Relaxed structures: amorphous Zn48Sn39Zr13 oxide

A learned potential made each cell by melting and quenching, and DFT then relaxed it at 0 K.

A cell of the glass, with its volume free (O61Sn16Zn19Zr5), relaxed in r2SCAN+rVV10:
101
Lattice="10.7344 0 0 0 10.7344 0 0 0 10.7344" pbc="T T T"
O 9.799 2.38 0
O 8.612 4.547 0.077
O 8.415 7.521 0.143
Zn 1.798 4.253 0.313
O 5.625 7.044 0.305
Zn 6.833 8.82 0.279
O 0.713 0.088 0.614
O 3.444 8.388 0.635
O 6.159 4.245 0.686
Zn 1.725 9.146 0.806
O 0.294 7.821 0.882
O 8.733 10.187 1.075
Zn 3.753 1.735 1.212
O 2.961 5.636 1.367
O 5.82 10.132 1.367
O 7.721 2.235 1.643
O 0.417 4.481 1.613
Sn 9.595 3.3 1.787
Sn 9.351 8.434 1.882
Zn 1.01 6.261 2.061
Zn 7.33 0.321 2.22
O 2.174 1.976 2.403
Zr 4.325 9.301 2.395
O 7.47 8.034 2.47
O 5.144 2.004 2.614
Sn 6.437 3.556 2.612
Sn 0.882 0.477 2.667
O 2.411 9.913 2.679
Zn 4.059 5.952 2.888
O 8.4 4.407 3.041
O 10.126 1.757 3.094
O 5.984 5.396 3.323
O 9.748 6.887 3.274
O 10.447 9.51 3.359
Sn 7.765 6.322 3.518
O 4.6 7.689 3.499
O 1.672 6.834 3.793
Zn 2.622 2.831 4.071
O 3.597 4.526 4.136
O 5.218 10.073 4.108
O 7.631 0.445 4.166
Sn 5.609 1.199 4.708
O 6.388 3.083 4.683
Sn 0.228 7.846 4.716
Zn 9.437 1.267 4.972
O 7.466 7.528 5.029
O 3.688 1.523 5.116
O 1.157 3.726 5.148
Zn 2.15 5.429 5.09
Zn 8.165 9.608 5.206
Zn 5.072 4.748 5.312
Zr 5.447 8.33 5.321
Zn 10.052 4.39 5.385
O 0.673 0.82 5.894
O 9.108 2.861 5.938
O 1.429 9.011 5.851
O 7.817 5.198 6.003
O 10.428 6.185 6.006
Zn 2.718 0.2 6.062
O 4.995 6.559 6.053
O 9.605 8.565 6.093
O 4.048 9.32 6.368
Sn 7.28 3.267 6.625
O 6.381 1.295 6.709
O 6.929 9.006 6.736
O 8.926 0.195 6.783
Zn 0.965 2.572 6.76
O 2.437 6.274 6.835
Zr 8.345 6.867 6.95
O 5.361 3.913 7.077
Zr 0.022 10.023 7.282
Sn 2.669 8.279 7.354
O 2.808 2.19 7.773
Zn 5.22 6.328 7.905
Sn 7.247 10.598 7.933
O 0.425 3.952 8.04
Sn 0.808 5.919 7.963
O 2.193 10.253 8.015
O 0.857 8.01 8.276
O 7.833 3.566 8.533
O 7.049 6.485 8.519
O 9.62 6.221 8.552
O 0.232 1.028 8.735
Sn 4.217 3.302 8.651
O 3.972 7.808 8.813
O 9.56 9.524 9.018
Zn 9.67 3.973 9.204
O 4.514 5.144 9.296
O 6.24 9.589 9.308
Sn 2.12 1.09 9.367
O 7.943 0.953 9.486
O 5.497 2.159 9.591
O 1.796 5.821 9.766
Zn 10.073 7.756 9.75
Zn 4.44 9.576 9.814
Sn 9.718 0.395 10.267
Zr 7.252 2.721 10.28
O 2.85 2.819 10.356
Sn 7.173 5.929 10.479
Sn 3.645 6.571 10.455
O 3.394 0.234 10.621

A cell of the glass, with its volume free (O59Sn15Zn19Zr5), relaxed in r2SCAN+rVV10:
98
Lattice="10.6531 0 0 0 10.6531 0 0 0 10.6531" pbc="T T T"
O 2.452 5.885 0.144
O 7.572 7.783 0.124
O 6.848 10.569 0.132
O 4.306 3.3 0.303
O 6.824 3.458 0.398
Sn 8.492 9.534 0.491
O 9.303 0.731 0.831
O 4.64 8.217 0.768
Zn 8.475 4.306 1.011
O 10.233 8.57 1.005
O 1.192 2.517 1.19
Sn 6.126 6.838 1.212
O 3.472 0.689 1.303
O 10.588 5.263 1.371
Zn 2.988 9.273 1.442
Zn 9.662 6.857 1.934
O 1.32 10.376 1.919
Sn 5.471 3.388 2.024
O 4.959 5.348 2.028
O 7.898 5.938 1.977
Zn 3.126 5.962 1.954
O 6.179 1.492 2.308
O 9.158 2.922 2.296
Zn 8.141 1.207 2.375
Sn 0.382 3.691 2.681
O 2.878 7.815 2.833
O 8.689 9.82 2.877
Sn 2.44 1.038 3.033
Sn 0.011 9.502 3.039
O 1.831 5.094 3.205
O 6.049 7.522 3.158
O 4.023 2.607 3.305
O 10.633 7.582 3.539
O 1.415 2.485 3.939
O 6.543 4.068 3.852
Zn 7.115 5.967 3.856
O 3.876 10.435 3.874
O 9.888 4.452 4.148
Sn 5.562 0.935 4.172
Zn 8.312 3.147 4.189
Zn 3.051 3.901 4.331
Zr 4.518 8.211 4.291
O 7.63 1.326 4.421
Sn 1.708 6.828 4.354
O 1.11 10.442 4.51
O 3.681 6.192 4.6
Zn 8.06 10.134 4.784
O 6.134 9.698 4.938
O 8.206 6.343 5.503
O 2.581 8.263 5.502
O 5.143 2.052 5.772
Zn 6.202 3.663 5.834
Sn 9.697 4.997 5.986
O 0.337 6.578 5.977
O 5.349 7.387 6.036
O 2.573 4.352 6.093
O 8.158 3.67 6.247
Zn 9.018 7.973 6.208
O 9.292 9.806 6.166
Sn 2.118 10.05 6.256
Zn 3.889 5.882 6.535
O 4.128 10.138 6.739
O 2.212 1.29 6.858
Zn 6.856 6.103 7.079
Sn 5.859 8.958 7.129
O 5.402 4.812 7.212
Zr 1.891 3.145 7.412
O 10.628 3.976 7.395
Zn 1.167 7.133 7.629
O 7.596 7.868 7.647
O 6.619 0.038 7.697
Zr 4.839 1.259 7.661
O 1.127 9.098 7.742
Zn 8.629 10.65 7.812
O 2.839 6.348 8.123
Zn 8.598 3.472 8.244
O 3.791 2.957 8.425
O 6.38 2.455 8.534
O 7.598 5.13 8.739
O 4.932 8.452 8.808
O 9.006 1.632 8.876
O 10.505 6.667 9.148
Zn 8.424 6.878 9.222
Zr 5.509 4.126 9.264
O 9.362 9.462 9.284
O 4.155 0.551 9.457
O 1.489 3.359 9.474
Sn 3.673 7.196 9.736
Sn 0.648 9.361 9.697
O 1.158 0.667 9.757
Zn 7.257 1.64 10.078
O 9.658 3.845 10.124
O 5.323 5.999 10.102
Sn 0.685 5.127 10.151
Zn 5.219 9.772 10.244
O 2.32 8.624 10.338
Zr 2.992 1.897 10.406
Sn 10.417 1.973 10.376

A cell of the glass, with its volume free (O59Sn15Zn19Zr5), relaxed in r2SCAN+rVV10:
98
Lattice="10.6387 0 0 0 10.6387 0 0 0 10.6387" pbc="T T T"
O 7.621 2.087 0.016
O 4.231 2.844 0.02
O 9.831 3.887 0.096
O 1.88 4.139 0.214
O 4.733 10.532 0.153
Zn 1.204 10.578 0.417
Sn 2.652 7.823 0.643
Sn 8.63 0.392 0.694
Zn 5.433 5.788 0.928
O 9.84 9.259 0.923
O 4.551 7.62 1.013
Zn 0.293 5.314 1.054
O 7.275 7.692 1.092
Zr 5.866 9.265 1.192
O 1.357 1.786 1.319
O 7.255 5.12 1.275
Sn 8.216 3.407 1.474
Sn 3.06 3.078 1.61
O 1.415 6.746 1.833
O 1.973 9.368 1.886
O 9.345 1.713 1.991
O 4.187 4.722 2.171
O 7.373 10.437 2.229
Zr 0.095 8.378 2.593
Zn 7.702 6.486 2.68
O 6.807 2.747 2.778
O 9.898 4.133 2.753
Zn 5.837 1.13 2.937
O 5.008 9.954 2.87
O 3.863 1.747 2.969
O 9.613 6.833 3.099
Sn 0.145 2.331 3.187
Zn 3.143 10.235 3.195
O 1.867 3.586 3.267
Zn 5.675 4.078 3.498
O 9.602 9.825 3.518
Zn 3.095 5.449 3.707
O 6.783 7.951 3.698
O 1.445 0.889 4.019
Zn 10.463 5.492 4.182
O 3.979 7.101 4.212
Zr 7.606 9.621 4.22
O 6.799 5.426 4.274
O 1.012 8.666 4.49
Sn 2.885 2.334 4.666
O 6.443 0.599 4.907
O 9.712 1.644 4.868
O 4.122 4.011 4.862
O 1.655 5.948 5.163
O 3.339 9.814 5.172
Sn 0.041 10.357 5.191
Zr 5.791 7.04 5.357
Sn 2.594 7.889 5.527
Zn 7.873 1.647 5.73
O 9.934 4.48 5.773
O 1.484 2.95 5.9
O 6.775 3.208 5.881
O 7.901 6.844 6.043
O 6.303 8.973 6.046
O 8.88 9.709 5.962
O 4.135 1.713 6.097
Zr 7.957 4.884 6.059
Sn 4.943 10.455 6.152
Zn 10.402 2.292 6.749
Sn 4.938 3.58 6.715
O 4.176 7.502 6.742
Sn 1.308 4.701 6.798
O 5.832 5.419 6.842
O 0.608 0.406 6.992
Zn 8.182 8.333 7.211
O 1.659 8.518 7.214
O 8.645 1.576 7.545
O 3.215 4.491 7.649
O 0.221 6.064 7.749
Zn 2.167 10.321 7.987
O 4.181 10.418 8.003
Zn 9.641 0.063 8.215
O 8.043 4.445 8.188
O 5.543 2.451 8.328
O 0.373 3.464 8.287
Zn 4.027 6.678 8.372
O 9.712 8.814 8.623
Zn 6.652 5.707 8.723
Zn 7.52 2.578 8.781
O 7.413 7.428 8.773
Sn 0.767 7.654 8.795
Zn 9.688 5.003 9.034
Sn 4.328 1.237 9.446
O 2.255 1.276 9.355
Zn 3.421 4.43 9.63
O 2.451 6.654 9.594
O 5.002 5.591 9.665
O 1.759 9.107 9.9
O 10.241 0.846 10.019
Sn 0.713 2.58 10.068
O 7.484 9.865 10.204
O 10.109 6.687 10.254
Sn 8.553 8.084 10.257

A cell of the glass, with its volume free (O61Sn16Zn19Zr5), relaxed in r2SCAN+rVV10:
101
Lattice="10.6666 0 0 0 10.6666 0 0 0 10.6666" pbc="T T T"
Zr 7.466 4.497 0.043
O 7.526 9.129 0.027
O 9.41 5.522 0.059
Sn 8.651 7.456 0.174
O 1.329 5.376 0.293
O 9.554 0.602 0.714
Zn 4.853 2.259 0.719
O 10.416 8.485 0.677
Zr 3.292 9.821 0.687
Sn 7.618 0.326 0.862
O 0.813 2.655 0.883
O 5.936 4.131 1.271
O 3.335 3.514 1.372
Sn 1.213 7.159 1.379
Sn 10.475 4.307 1.516
O 3.518 0.897 1.664
Sn 4.321 5.291 1.716
O 6.301 1.488 1.755
O 8.558 3.807 1.769
O 8.132 7.215 2.09
O 2.363 8.662 2.09
Zn 10.16 10.086 2.105
Sn 2.165 2.167 2.468
Zn 6.653 8.521 2.493
O 4.913 9.501 2.544
O 2.611 6.141 2.591
O 10.631 6.065 2.62
O 5.221 6.933 2.686
O 8.018 10.191 2.737
Zn 7.307 2.923 2.931
O 0.817 0.788 3.025
Zn 5.195 0.644 3.291
O 0.98 3.743 3.291
O 10.444 8.596 3.404
O 4.644 4.768 3.68
Sn 3.708 8.196 3.655
Sn 9.138 7.151 3.927
O 3.264 1.968 4.232
O 5.988 2.314 4.233
O 8.818 2.436 4.233
Sn 1.564 5.492 4.29
Zn 0.962 9.771 4.345
Zn 8.598 0.365 4.385
O 7.965 5.34 4.434
O 7.212 7.823 4.359
Zn 0.113 1.972 4.522
Sn 5.98 6.133 4.536
O 2.821 9.798 4.57
O 2.309 7.257 4.932
Sn 4.471 3.413 5.114
O 10.461 6.018 5.225
O 10.393 0.212 5.299
O 4.881 7.743 5.291
O 5.395 10.456 5.3
Sn 8.844 3.939 5.664
O 2.644 4.381 5.668
Zr 3.543 0.447 5.918
Zn 6.585 1.41 5.941
O 0.057 3.321 5.965
O 5.688 4.793 6.016
O 8.984 8.129 6.088
O 7.822 10.53 6.148
Zr 6.601 8.821 6.18
O 4.784 2.152 6.705
Zn 2.792 8.056 6.723
O 7.689 2.783 6.782
Zn 9.715 9.95 6.769
O 2.196 1.635 7.028
Sn 10.124 6.874 7.148
Sn 1.597 3.531 7.237
O 8.89 5.192 7.382
O 6.527 7.054 7.356
O 0.856 8.407 7.42
O 3.316 9.859 7.404
Zn 6.805 5.184 7.581
O 0.895 5.588 7.999
O 3.779 7.065 8.107
O 6.205 9.354 8.099
Zn 4.704 3.05 8.451
Zn 7.588 2.35 8.586
O 3.051 4.189 8.606
Zn 2.784 0.613 8.651
O 9.763 10.46 8.666
Zn 7.802 10.065 8.84
O 0.657 2.969 8.937
O 6.306 3.964 9.025
Zn 10.037 4.531 9.022
O 9.541 7.68 8.987
Zr 5.498 7.657 9.11
Sn 2.551 6.045 9.32
Sn 0.428 9.052 9.358
O 7.008 0.967 9.714
O 3.83 1.864 9.744
O 8.826 3.168 9.817
Zn 10.278 1.674 9.997
O 6.979 6.473 10.134
O 1.706 10.481 10.08
Zn 2.282 3.114 10.245
O 1.931 7.83 10.163
O 4.69 9.095 10.307
O 4.168 6.147 10.572

A cell of the glass, with its volume free (O61Sn15Zn19Zr6), relaxed in r2SCAN+rVV10:
101
Lattice="10.8498 0 0 0 10.8498 0 0 0 10.8498" pbc="T T T"
Sn 1.35 4.525 0.089
O 0.037 3.023 0.166
O 5.613 7.699 0.242
Zn 2.072 7.995 0.272
O 7.733 2.305 0.38
Zn 4.02 0.061 0.458
Sn 9.15 6.48 0.594
Zn 1.19 1.559 0.807
Zn 6.999 4.004 0.798
Zn 4.502 6.223 0.795
O 7.932 9.7 1.226
Sn 7.083 0.721 1.325
O 10.141 8.145 1.458
O 2.197 3.529 1.583
O 5.333 4.687 1.564
Sn 4.17 2.971 1.814
Zr 6.392 8.4 1.922
O 5.348 10.188 1.9
O 7.695 6.799 2.047
O 0.342 0.233 2.117
O 3.344 1.027 2.176
O 1.877 8.424 2.164
O 10.045 5.564 2.257
O 5.837 1.88 2.642
O 7.617 3.902 2.704
O 4.663 7.179 2.698
O 8.423 1.093 2.924
Zn 1.988 10.357 2.856
Zr 0.121 7.292 3.122
O 1.75 6.038 3.275
Zn 5.219 5.329 3.4
Zn 1.8 4.119 3.555
Sn 8.398 5.509 3.568
Zr 4.804 0.17 3.705
O 3.857 3.961 3.675
Sn 10.306 0.898 3.777
Sn 3.003 7.643 3.764
O 0.808 2.485 4.044
O 6.364 9.197 3.995
O 3.442 9.62 4.011
Zr 7.496 2.554 4.2
O 9.496 6.891 4.526
O 6.601 5.959 4.557
O 1.168 8.129 4.741
O 9.614 9.871 4.753
O 1.085 0.136 4.946
O 6.428 0.687 4.987
O 3.756 1.454 5.081
O 8.551 4.155 5.098
Zn 5.806 7.646 5.133
O 9.094 1.59 5.282
O 3.976 7.075 5.435
Sn 7.713 9.998 5.397
O 5.98 3.271 5.518
Zn 4.138 4.004 5.715
Sn 1.873 1.857 5.752
O 2.184 3.992 5.831
Sn 0.446 9.417 6.101
Zn 6.957 4.757 6.196
Zn 5.267 1.6 6.333
O 7.307 8.252 6.269
Zn 8.849 6.917 6.357
O 0.285 2.659 6.933
Zn 3.139 7.694 7.079
O 10.179 8.102 7.124
O 7.925 0.181 7.175
Sn 9.527 1.473 7.241
O 2.072 9.26 7.344
Sn 1.037 4.467 7.411
O 10.843 10.844 7.548
O 2.554 1.318 7.639
O 7.544 5.91 7.551
O 4.271 4.018 7.747
O 10.164 5.385 7.858
O 1.764 6.355 7.866
Zn 6.534 7.487 8.024
O 5.367 1.39 8.163
O 4.559 7.104 8.318
O 8.655 2.696 8.498
O 6.112 9.265 8.576
Zn 8.511 4.624 8.7
Sn 10.848 7.158 8.743
Zn 3.589 5.53 8.829
Sn 6.81 0.197 8.914
Sn 3.753 2.446 8.959
Zr 1.694 10.591 8.984
O 2.02 3.909 9.12
Zn 4.682 8.586 9.637
O 8.596 0.145 9.82
O 9.105 7.829 9.844
O 0.705 8.716 9.798
O 2.691 1.17 10.203
O 0.235 0.269 10.326
Zn 9.371 2.144 10.294
O 3.122 9.466 10.259
O 8.09 5.109 10.503
O 0.102 6.014 10.49
O 5.813 0.463 10.614
O 4.504 3.132 10.66
O 2.79 6.098 10.76
Zr 9.763 9.626 10.836

A cell of the glass, with its volume free (O61Sn16Zn19Zr5), relaxed in r2SCAN+rVV10:
101
Lattice="10.7491 0 0 0 10.7491 0 0 0 10.7491" pbc="T T T"
Sn 8.223 5.628 0.163
O 10.3 5.982 0.284
O 10.586 8.835 0.284
O 5.057 7.379 0.43
O 3.821 1.979 0.484
O 6.675 4.315 0.454
Zn 7.837 2.529 0.61
Sn 3.397 6.187 0.626
Sn 0.205 3.958 0.655
Sn 0.36 0.051 0.78
O 2.072 4.63 0.94
O 1.072 2.154 1.001
Zn 5.3 0.895 1.455
O 7.937 7.053 1.526
Zr 6.398 8.607 1.767
O 7.103 10.576 1.768
Zn 9.669 8.167 1.879
Zr 3.078 3.016 1.972
O 1.851 10.499 1.983
O 4.32 4.93 2.075
O 4.737 9.779 2.14
Zn 2.942 9.039 2.218
Zn 6.132 4.096 2.295
O 2.764 7.161 2.339
O 9.888 10.144 2.418
O 8.133 2.163 2.497
O 10.476 4.297 2.66
O 5.084 2.483 2.754
O 7.718 4.839 3.173
O 5.681 6.986 3.273
Zr 8.313 0.258 3.359
O 9.728 7.07 3.549
O 7.644 8.781 3.463
O 2.228 2.07 3.566
Sn 3.866 6.201 3.685
Zn 1.456 0.28 3.777
Sn 9.084 3.397 3.839
O 2.439 4.8 3.902
Zr 7.682 6.727 3.916
Zn 0.474 5.744 4.038
Zn 4.866 9.969 4.147
O 10.047 1.623 4.204
O 2.988 9.576 4.273
O 6.354 0.363 4.572
Zn 5.859 2.232 4.558
Zn 10.162 8.457 4.877
Sn 2.069 3.289 5.146
O 7.589 3.005 5.217
O 0.916 7.217 5.33
O 0.601 10.005 5.27
O 0.091 4.18 5.372
O 8.696 10.629 5.408
O 3.565 6.945 5.519
O 5.599 8.763 5.471
O 4.082 2.501 5.58
O 7.22 6.165 5.813
Zr 2.247 8.599 5.845
Sn 10.319 0.92 6.093
Sn 7.09 9.777 6.215
O 1.413 1.778 6.296
Zn 5.412 7.034 6.323
O 8.826 8.287 6.335
Zn 3.171 1.076 6.714
O 2.264 4.261 6.956
Zn 4.787 3.441 7.062
Zn 7.907 3.355 7.086
O 3.098 10.019 7.128
O 9.692 2.53 7.292
O 4.912 5.329 7.276
Sn 0.218 4.191 7.536
Sn 8.162 6.725 7.545
O 6.86 0.284 7.722
O 9.09 4.969 7.657
O 6.667 8.162 7.7
Zn 10.036 9.047 7.761
O 10.214 0.101 7.89
Sn 3.104 5.796 8.015
O 1.199 8.437 8.07
O 6.329 3.045 8.246
O 3.914 7.671 8.294
O 3.818 1.952 8.377
O 1.137 5.815 8.58
Sn 5.548 1.126 8.902
O 9.386 7.596 8.887
Zn 10.162 1.649 9.036
Sn 2.744 9.387 9.024
O 0.739 3.152 9.288
O 7.059 6.156 9.291
Zn 5.779 4.552 9.443
Sn 5.67 8.118 9.402
O 4.659 9.978 9.512
O 3.909 5.111 9.743
Sn 0.414 7.339 9.779
O 1.676 0.109 9.878
Zn 2.377 1.997 9.856
O 2.324 7.709 10.44
O 7.084 8.907 10.541
O 6.542 1.308 10.569
O 9.111 3.774 10.63
Zn 7.946 10.552 10.639
O 9.476 0.902 10.664
